Relaxed structures from a DFT study of the aqueous cleavage of the Si-H bond of SiH(SiH3)2-H (a cluster model of silicon) by OH⁻; 2 further explicit waters

They can include metastable forms and fragments. Learned potentials proposed many of the starting structures.

The reactants' complex (13 H, 3 O and 3 Si atoms, charge -1, singlet), relaxed in B3LYP-D4 in a continuum of water:
19
pbc="F F F"
Si -0.671 -0.094 -2.397
Si -1.035 1.163 -0.449
Si -2.062 -0.163 1.193
H 0.245 1.73 0.051
O 2.856 0.41 -1.058
O 1.845 -1.304 0.582
O 1.335 0.104 2.683
H 0.045 -1.357 -2.085
H 0.12 0.67 -3.399
H -1.982 -0.443 -3.009
H -1.94 2.302 -0.776
H -1.322 -1.436 1.389
H -2.149 0.547 2.496
H -3.444 -0.495 0.751
H 2.382 1.238 -0.897
H 2.426 -0.268 -0.414
H 1.032 -1.669 0.204
H 1.502 -0.48 1.853
H 0.818 -0.453 3.282

The products' complex (13 H, 3 O and 3 Si atoms, charge -1, singlet), relaxed in B3LYP-D4 in a continuum of water:
19
pbc="F F F"
Si 1.31 -1.756 1.042
Si -0.871 -1.056 0.453
Si -0.949 -1.155 -1.908
H 1.641 2.292 -0.754
O -1.265 0.388 1.05
O 0.651 1.698 2.299
O -1.655 2.306 -0.717
H 1.594 -3.121 0.506
H 2.357 -0.85 0.49
H 1.522 -1.817 2.517
H -1.774 -2.165 0.917
H 0.035 -0.229 -2.539
H -0.622 -2.528 -2.394
H -2.29 -0.806 -2.461
H -0.769 2.487 -1.063
H 1.434 1.561 -0.81
H 1.242 1.98 1.586
H -1.509 1.573 -0.042
H -0.083 1.196 1.825

An intermediate (13 H, 3 O and 3 Si atoms, charge -1, singlet), relaxed in B3LYP-D4 in a continuum of water:
19
pbc="F F F"
Si -2.147 -0.716 -1.045
Si -0.116 0.409 -0.691
Si 1.805 -0.582 -1.612
H -0.346 1.073 -2.122
O 2.463 0.703 2.065
O -1.84 0.56 2.669
O 0.159 -0.276 1.061
H -2.531 -1.78 -0.068
H -3.291 0.246 -1.069
H -2.137 -1.366 -2.391
H -0.066 1.757 -0.038
H 2.832 0.453 -1.943
H 1.464 -1.243 -2.908
H 2.514 -1.61 -0.79
H 1.608 0.341 1.7
H -2.03 1.458 2.362
H -1.095 0.25 2.082
H 2.558 1.569 1.643
H 0.196 -1.245 1.095

An intermediate (13 H, 3 O and 3 Si atoms, charge -1, singlet), relaxed in B3LYP-D4 in a continuum of water:
19
pbc="F F F"
Si -0.103 0.375 -2.045
Si 1.57 -0.103 -0.456
Si 1.897 1.806 0.889
H -0.884 -1.75 1.337
O 1.272 -1.462 0.435
O -1.99 0.453 1.807
O -2.231 -2.469 -0.658
H 0.331 1.547 -2.857
H -0.334 -0.765 -2.973
H -1.399 0.722 -1.405
H 2.837 -0.336 -1.205
H 2.988 1.599 1.883
H 0.66 2.148 1.645
H 2.255 2.981 0.047
H 0.315 -1.581 0.839
H -1.265 1.088 1.912
H -1.529 -0.417 1.618
H -2.695 -1.667 -0.945
H -1.694 -2.169 0.134
